Relaxed surfaces of In3Se2 (R-3m)

Miller indices refer to the conventional cell with roughly a = 4.1 Å, c = 28.2 Å. A slab's termination, or an adsorbate's site, needn't be the most stable one. Unless it was free, the lattice is the bulk crystal's, which may come from another functional.

A (01-15) slab (15 In and 10 Se atoms), relaxed in r2SCAN+rVV10:
25
Lattice="4.0752 0 0 2.0376 10.8853 0 0 0 26.382" pbc="T T F"
In 4.076 5.304 7.055
Se 2.041 2.957 7.25
Se 2.039 7.708 7.279
In 4.078 1.077 7.422
In 4.076 9.563 7.507
In 2.039 3.312 10.081
In 2.037 7.531 10.064
Se 4.076 5.527 10.173
Se 4.076 1.058 10.254
In 4.076 9.96 10.445
In 4.075 5.622 13.057
In 4.075 1.35 13.191
Se 2.039 3.65 13.212
Se 4.074 9.935 13.17
In 2.038 7.963 13.326
In 2.036 3.625 15.937
Se 4.075 1.642 16.128
Se 2.036 8.058 16.209
In 4.076 6.054 16.319
In 4.074 10.273 16.301
In 2.037 4.022 18.875
In 4.072 1.623 18.96
Se 4.074 5.877 19.103
Se 4.072 10.628 19.132
In 2.036 8.281 19.327

A (10-17) slab (18 In and 12 Se atoms), relaxed in r2SCAN+rVV10:
30
Lattice="4.0752 0 0 -2.0376 12.3168 0 0 0 30.4363" pbc="T T F"
Se 0 4.434 7.919
Se 2.038 9.919 7.988
In 2.038 2.67 8.462
In 0 0.242 8.732
In 0 9.18 9.55
In 0 6.261 9.821
Se 0 11.745 10.769
In 2.038 2.662 11.344
Se 2.038 5.617 11.519
In 2.038 8.533 12.256
In 2.038 11.599 12.722
Se 0 2.087 13.142
In 0 5.2 13.99
Se 0 8.211 14.2
In 0 10.967 14.978
In 2.038 1.869 15.458
Se 2.038 4.625 16.237
In 2.038 7.636 16.446
Se 2.038 10.748 17.295
In 0 1.236 17.714
In 0 4.303 18.18
Se 0 7.219 18.917
In 0 10.173 19.092
Se 2.038 1.09 19.667
In 2.038 6.575 20.616
In 2.038 3.656 20.886
In 0 0.277 21.704
In 0 10.166 21.974
Se 0 2.916 22.449
Se 2.038 8.402 22.517

A (0001) slab (12 In and 8 Se atoms), relaxed in r2SCAN+rVV10:
20
Lattice="4.0752 0 0 0 7.0585 0 0 0 32.6584" pbc="T T F"
In 0 7.021 7.418
Se 2.038 1.149 9.225
Se 0 4.722 9.253
In 2.038 5.844 10.717
In 0 2.383 10.756
In 0 7.038 12.815
In 2.038 3.558 12.862
Se 2.038 1.18 14.407
Se 0 4.711 14.456
In 0 2.33 16.317
In 2.038 5.905 16.342
Se 2.038 3.524 18.202
Se 0 7.055 18.251
In 2.038 1.197 19.843
In 0 4.677 19.796
In 0 2.391 21.942
In 2.038 5.852 21.903
Se 0 0.027 23.433
Se 2.038 3.513 23.406
In 2.038 1.214 25.24

A (11-20) slab (18 In and 12 Se atoms), relaxed in r2SCAN+rVV10:
30
Lattice="7.0585 0 0 2.3528 9.1592 0 0 0 24.528" pbc="T T F"
In 0 0 6.982
Se 4.612 1.773 7.336
In 2.514 3.622 7.332
In 6.898 5.537 7.332
Se 4.799 7.387 7.336
In 3.529 0 9.104
Se 1.218 1.87 9.188
In 5.777 3.382 9.187
In 3.634 5.777 9.187
Se 8.194 7.29 9.188
In 0 0 11.218
Se 4.637 1.863 11.227
In 2.33 3.519 11.222
In 7.081 5.64 11.222
Se 4.775 7.296 11.227
In 3.529 0 13.31
Se 1.107 1.863 13.301
In 5.86 3.519 13.306
In 3.552 5.64 13.306
Se 8.304 7.296 13.301
Se 4.747 1.87 15.341
In 2.248 3.382 15.341
In 7.163 5.777 15.341
Se 4.665 7.29 15.341
In 0 0 15.424
Se 1.083 1.773 17.192
In 6.043 3.622 17.196
In 3.369 5.537 17.196
Se 8.328 7.387 17.192
In 3.529 0 17.546

A (01-18) slab (36 In and 24 Se atoms), relaxed in r2SCAN+rVV10:
60
Lattice="8.1504 0 0 0 13.1325 0 0 0 29.1086" pbc="T T F"
In 0 0.171 7.409
Se 1.99 2.345 7.869
Se 6.16 2.345 7.869
In 4.075 4.124 8.435
In 0 4.117 8.482
In 2.009 6.535 8.849
In 6.142 6.535 8.849
Se 4.075 8.422 9.084
Se 0 8.454 9.097
In 2.055 10.727 9.349
In 6.095 10.727 9.349
Se 0 12.981 10.334
Se 4.075 12.953 10.278
In 2.072 1.706 10.567
In 6.079 1.706 10.567
In 0 3.955 11.423
In 4.075 3.957 11.421
Se 2.042 5.926 11.648
Se 6.108 5.926 11.648
In 0 8.159 11.939
In 4.075 8.154 11.931
Se 2.042 10.314 12.523
Se 6.109 10.314 12.523
In 4.075 12.258 12.93
In 0 12.215 12.998
In 2.048 1.38 13.773
In 6.103 1.38 13.773
Se 0 3.357 14.08
Se 4.075 3.374 14.087
In 2.034 5.545 14.554
In 6.117 5.545 14.554
Se 0 7.733 15.029
Se 4.075 7.716 15.021
In 2.048 9.71 15.336
In 6.103 9.71 15.336
In 0 12.008 16.111
In 4.075 11.965 16.179
Se 2.042 0.776 16.586
Se 6.109 0.776 16.586
In 0 2.931 17.169
In 4.075 2.936 17.178
Se 2.042 5.164 17.46
Se 6.108 5.164 17.46
In 0 7.135 17.686
In 4.075 7.133 17.688
In 2.072 9.384 18.542
In 6.079 9.384 18.542
Se 0 11.241 18.775
Se 4.075 11.269 18.83
In 2.055 0.363 19.76
In 6.095 0.363 19.76
Se 0 2.636 20.011
Se 4.075 2.668 20.024
In 2.009 4.555 20.259
In 6.142 4.555 20.259
In 0 6.973 20.627
In 4.075 6.966 20.674
Se 1.99 8.745 21.239
Se 6.16 8.745 21.239
In 0 10.919 21.7

A (22-43) slab (66 In and 44 Se atoms), relaxed in r2SCAN+rVV10:
110
Lattice="14.117 0 0 1.1764 18.4313 0 0 0 25.4781" pbc="T T F"
In 0.161 0.128 7.218
Se 4.451 2.462 7.249
Se 11.979 1.901 7.289
In 9.655 3.621 7.574
In 6.996 5.696 7.924
In 2.393 3.833 8.1
Se 11.987 7.278 8.088
In 9.376 9.115 8.11
In 2.333 9.153 8.06
In 14.07 5.556 8.349
Se 4.817 7.452 8.271
In 3.524 0.029 8.507
Se 6.954 10.837 8.613
Se 13.933 10.902 8.588
In 11.69 18.229 8.666
In 4.823 12.655 8.806
In 11.81 12.657 8.864
In 2.198 14.533 8.88
Se 7.122 16.268 8.882
Se 14.177 16.357 8.895
In 9.191 14.455 8.99
Se 8.152 1.837 9.276
In 5.82 3.328 9.442
In 12.833 3.155 9.485
Se 1.162 1.822 9.551
In 10.688 5.536 9.807
In 3.747 5.657 9.962
Se 8.24 7.11 10.118
In 12.94 8.876 10.119
Se 1.164 7.203 10.181
In 5.918 8.923 10.251
Se 3.541 10.728 10.436
Se 10.601 10.679 10.473
In 8.155 12.185 10.645
In 1.091 12.263 10.576
In 5.932 14.671 10.72
In 12.979 14.642 10.758
In 8.207 17.966 10.849
Se 10.526 15.946 10.949
Se 3.51 16 10.892
In 15.248 17.918 11.097
Se 4.647 1.535 11.262
Se 11.638 1.494 11.272
In 9.293 3.064 11.436
In 2.374 3.102 11.751
In 7.102 5.207 11.933
In 14.206 5.201 11.997
Se 11.856 6.787 11.983
Se 4.808 6.84 12.164
In 2.422 8.723 12.441
In 9.444 8.607 12.458
Se 6.967 10.495 12.494
Se 14.044 10.559 12.467
In 4.684 12.223 12.649
In 11.714 12.163 12.719
In 2.403 14.245 12.759
In 9.433 14.185 12.829
Se 14.19 15.849 13.011
Se 7.149 15.913 12.984
In 11.695 17.685 13.037
In 4.673 17.801 13.02
Se 8.133 1.137 13.314
Se 1.084 1.19 13.495
In 5.839 2.77 13.545
In 12.851 2.775 13.481
In 10.566 4.875 13.727
In 3.647 4.913 14.042
Se 8.293 6.441 14.217
Se 1.302 6.483 14.206
In 12.986 8.49 14.381
Se 3.591 10.462 14.529
In 5.91 8.442 14.629
Se 10.607 10.408 14.586
In 1.138 11.766 14.72
In 8.184 11.737 14.758
In 5.962 14.223 14.833
In 13.026 14.145 14.903
Se 3.516 15.729 15.005
Se 10.576 15.68 15.042
In 8.199 17.485 15.227
Se 11.776 0.774 15.297
Se 4.7 0.867 15.36
In 1.177 17.532 15.359
In 9.193 2.319 15.516
In 2.252 2.441 15.671
Se 11.778 6.155 15.927
In 7.121 4.649 16.036
In 14.224 4.822 15.993
Se 4.788 6.14 16.202
In 4.925 11.953 16.488
Se 6.995 10.14 16.596
Se 14.057 10.051 16.583
In 11.919 11.875 16.598
In 2.307 13.751 16.615
In 9.294 13.754 16.672
In 2.427 8.179 16.812
Se 14.301 15.506 16.89
Se 7.163 15.571 16.865
In 9.417 7.948 16.971
In 12.987 2.421 17.129
Se 8.123 0.524 17.207
Se 0.954 0.699 17.39
In 10.547 4.144 17.378
In 4.741 17.293 17.368
In 11.784 17.255 17.418
In 5.944 2.281 17.554
In 3.286 4.356 17.905
Se 8.489 5.515 18.23
Se 0.962 6.076 18.189
In 12.78 7.849 18.26

A (21-31) slab (48 In and 32 Se atoms), relaxed in r2SCAN+rVV10 with the first 30 atoms held:
80
Lattice="10.782 0 0 4.6209 18.3399 0 0 0 24.9989" pbc="T T F"
Se 5.391 7.017 10.627
Se 7.701 16.187 10.627
In 3.081 3.356 10.894
In 5.391 12.526 10.894
In 3.081 8.976 11.167
In 5.391 18.146 11.167
In 11.552 5.426 11.44
In 13.863 14.596 11.44
Se 9.242 1.765 11.707
Se 11.552 10.935 11.707
Se 9.242 6.952 11.959
Se 11.552 16.122 11.959
In 6.931 3.291 12.227
In 9.242 12.461 12.227
In 6.931 8.911 12.499
In 9.242 18.081 12.499
In 4.621 5.361 12.772
In 6.931 14.531 12.772
Se 2.31 1.701 13.04
Se 4.621 10.871 13.04
Se 2.31 6.887 13.292
Se 4.621 16.057 13.292
In 10.782 3.227 13.559
In 13.092 12.397 13.559
In 10.782 8.847 13.832
In 13.092 18.017 13.832
In 8.472 5.297 14.105
In 10.782 14.467 14.105
Se 6.161 1.636 14.372
Se 8.472 10.806 14.372
In 0.161 0.104 7.2
In 13.161 14.8 7.617
In 10.841 5.665 7.66
Se 8.503 1.747 7.788
Se 10.781 11 7.78
Se 8.609 7.331 8.13
Se 10.89 16.482 8.09
In 8.389 18.105 8.341
In 6.382 3.504 8.407
In 6.072 9.069 8.359
In 8.76 12.649 8.456
In 3.779 5.534 8.795
In 6.23 14.588 8.775
Se 1.522 1.806 9.18
Se 3.875 10.943 9.281
Se 14.508 16.622 9.42
In 10.023 3.303 9.52
Se 12.239 7.404 9.474
In 12.378 12.439 9.49
In 10.056 9.134 9.55
In 12.282 18.256 9.599
In 7.836 5.598 10.054
In 10.142 14.763 10.051
Se 5.464 1.589 10.281
Se 7.808 10.779 10.328
Se 6.088 7.064 14.718
Se 8.365 16.213 14.671
In 3.716 3.055 14.945
In 6.031 12.229 14.948
In 3.891 8.737 15.4
In 6.117 17.859 15.449
Se 10.096 1.248 15.524
In 1.529 5.349 15.479
In 3.795 14.554 15.509
Se 12.447 10.371 15.578
Se 12.298 16.05 15.718
Se 10.03 6.847 15.819
In 7.774 3.119 16.204
In 9.943 12.405 16.224
In 7.413 14.343 16.543
In 5.17 5.149 16.592
In 10.101 17.924 16.64
In 7.784 8.887 16.658
Se 2.943 1.322 16.869
Se 5.283 10.51 16.908
Se 3.049 6.906 17.211
Se 5.391 15.993 17.219
In 11.493 2.987 17.339
In 13.794 12.193 17.382
In 11.392 8.548 17.799

A (02-27) slab (42 In and 28 Se atoms), relaxed in r2SCAN+rVV10:
70
Lattice="8.1504 0 0 2.0376 20.0842 0 0 0 25.6063" pbc="T T F"
In 2.042 20.03 7.103
Se 4.023 17.946 7.584
Se 8.215 17.946 7.579
In 2.042 16.122 8.043
In 6.117 16.113 7.957
Se 2.04 11.828 8.44
Se 6.115 11.9 8.427
In 4.043 13.751 8.392
In 8.187 13.751 8.392
In 4.088 9.445 8.553
In 8.143 9.447 8.557
Se 6.119 7.048 9.103
Se 2.039 7.079 9.105
In 8.162 5.24 9.547
In 4.068 5.255 9.551
In 2.047 2.864 9.929
In 6.106 2.85 9.873
Se 4.069 0.845 10.092
Se 8.154 0.838 10.1
In 4.107 18.669 10.313
In 8.118 18.673 10.311
Se 6.114 16.495 10.811
Se 2.039 16.496 10.851
In 2.04 12.103 11.225
In 6.115 12.116 11.219
In 4.069 14.571 11.275
In 8.154 14.572 11.274
Se 4.082 10.052 11.598
Se 8.146 10.051 11.6
In 6.112 7.829 11.845
In 2.038 7.841 11.861
Se 4.077 5.688 12.322
Se 8.152 5.682 12.32
In 4.078 1.232 12.777
In 8.148 1.221 12.837
In 2.035 3.746 12.829
In 6.115 3.756 12.77
Se 4.074 19.374 13.284
Se 8.149 19.379 13.286
In 6.113 17.221 13.745
In 2.038 17.233 13.761
Se 4.068 15.009 14.008
Se 8.155 15.01 14.007
In 4.081 10.491 14.331
In 8.147 10.49 14.332
In 2.035 12.946 14.387
In 6.111 12.958 14.381
Se 2.037 8.567 14.795
Se 6.111 8.566 14.755
In 4.043 6.393 15.293
In 8.183 6.389 15.295
Se 2.044 4.133 15.514
Se 6.109 4.139 15.506
In 4.065 2.113 15.678
In 8.158 2.127 15.733
In 4.082 19.807 16.055
In 8.139 19.821 16.06
Se 2.032 18.013 16.503
Se 6.111 17.982 16.501
In 8.158 15.615 17.049
In 4.062 15.616 17.053
In 4.107 11.311 17.215
In 8.114 11.31 17.215
Se 2.035 13.162 17.179
Se 6.111 13.233 17.166
In 2.033 8.948 17.649
In 6.108 8.94 17.564
Se 4.128 7.115 18.023
Se 8.086 7.116 18.027
In 6.109 5.032 18.503

A (11-23) slab (18 In and 12 Se atoms), relaxed in r2SCAN+rVV10:
30
Lattice="7.0585 0 0 -1.1764 9.3831 0 0 0 25.8191" pbc="T T F"
In -0.044 5.616 7.251
In 2.345 9.007 7.742
Se 4.78 7.29 7.769
Se 1.061 1.474 8.455
In 6.008 3.118 8.957
In 3.584 5.177 9.074
Se 1.043 6.906 9.614
In 5.929 8.698 9.766
Se 4.73 1.009 10.289
In 2.297 2.612 10.62
In 0.032 4.811 11.208
Se 4.711 6.219 11.462
In 2.371 8.093 11.939
Se 1.048 0.541 12.224
In 5.84 2.108 12.752
In 3.571 4.178 13.067
Se 1.304 5.745 13.595
In 5.864 7.575 13.881
Se 4.7 0.067 14.357
In 2.321 1.474 14.611
In 0.056 3.673 15.199
Se 4.682 5.277 15.53
In 2.306 6.971 16.053
Se 0.133 8.763 16.205
In 5.828 1.108 16.745
In 3.404 3.168 16.863
Se 1.292 4.812 17.364
In 5.89 6.662 18.077
Se 3.455 8.378 18.051
In 2.397 0.67 18.568

A (21-31) slab (24 In and 16 Se atoms), relaxed in r2SCAN+rVV10 with the first 16 atoms held:
40
Lattice="9.4566 0 0 -2.6343 10.4552 0 0 0 24.726" pbc="T T F"
Se -0.421 10.219 10.354
In 3.694 8.873 10.621
In -1.756 7.5 10.894
In 2.251 6.127 11.167
Se 6.365 4.781 11.435
Se 1.335 3.513 11.686
In 5.45 2.167 11.954
In 0 0.794 12.227
In 1.373 9.876 12.499
Se 5.487 8.53 12.767
Se 0.457 7.263 13.019
In 4.572 5.917 13.286
In -0.878 4.544 13.559
In 3.129 3.171 13.832
Se 7.243 1.825 14.099
Se 2.214 0.558 14.351
In 2.189 5.434 7.422
Se 6.47 4.028 7.509
Se 1.133 2.822 7.833
In -2.54 10.376 8.084
In 5.378 1.648 8.197
In 1.486 9.146 8.507
Se 5.622 7.799 9.014
In 8.486 3.77 9.223
In 4.704 5.224 9.237
Se 0.141 6.277 9.243
In 2.983 2.491 9.779
Se 7.455 1.225 10.051
In 3.839 9.584 14.675
In -1.68 8.333 15.017
In 2.15 6.903 15.216
Se 6.648 5.702 15.364
Se 1.278 4.323 15.557
In 5.405 3.034 15.912
In -0.09 1.626 16.338
In 4.14 0.015 16.376
Se 5.73 9.288 16.593
Se 0.273 7.987 16.925
In 4.605 6.755 17.126
In -0.694 5.258 17.539

A (21-34) slab (24 In and 16 Se atoms), relaxed in r2SCAN+rVV10:
40
Lattice="9.4566 0 0 1.7562 10.638 0 0 0 24.4961" pbc="T T F"
Se 8.092 8.001 7.229
In 3.021 0.138 7.593
In 9.428 3.227 7.679
In 6.325 6.285 8.189
In 10.345 6.566 8.162
Se 2.746 8.892 8.432
Se 7.463 1.081 8.574
In 4.155 4.047 8.754
In 7.317 9.725 9.158
Se 1.877 1.9 9.594
Se 8.093 4.841 9.852
In 4.672 7.867 10.089
In 11.099 10.619 10.157
In 6.407 2.721 10.465
Se 3.091 5.679 10.781
Se 9.073 8.683 11.087
In 3.959 0.901 11.373
In 0.91 3.827 11.642
In 7.181 6.641 11.911
Se 3.787 9.625 12.148
Se 8.304 1.649 12.348
In 4.909 4.632 12.585
In 1.724 7.446 12.854
In 8.132 10.373 13.123
Se 3.018 2.59 13.409
Se 9 5.594 13.715
In 5.683 8.552 14.031
In 0.992 0.655 14.339
In 7.419 3.406 14.407
Se 3.998 6.432 14.644
Se 10.214 9.374 14.902
In 4.774 1.549 15.338
In 7.936 7.227 15.742
Se 4.628 10.193 15.922
Se 9.345 2.381 16.064
In 1.746 4.708 16.334
In 5.766 4.989 16.307
In 2.662 8.047 16.817
In 7.313 0.498 16.903
Se 3.999 3.272 17.267

A (01-12) slab (15 In and 10 Se atoms), relaxed in r2SCAN+rVV10:
25
Lattice="4.0752 0 0 0 9.4566 0 0 0 30.8129" pbc="T T F"
In 0 2.592 7.294
Se 2.038 0.692 7.963
In 0 7.89 8.171
Se 2.038 5.758 9.495
In 0 3.981 10.04
In 2.038 1.533 10.507
Se 0 8.875 11.33
In 2.038 6.98 11.927
Se 0 4.798 12.71
In 2.038 2.889 13.404
In 0 0.516 13.965
Se 2.038 8.122 14.645
In 0 5.944 15.406
Se 2.038 3.766 16.168
In 0 1.916 16.848
In 2.038 8.999 17.408
Se 0 7.091 18.103
In 2.038 4.908 18.886
Se 0 3.013 19.483
In 2.038 0.899 20.306
In 0 7.908 20.773
Se 2.038 6.13 21.318
In 0 3.998 22.642
Se 2.038 1.74 22.849
In 0 9.297 23.519
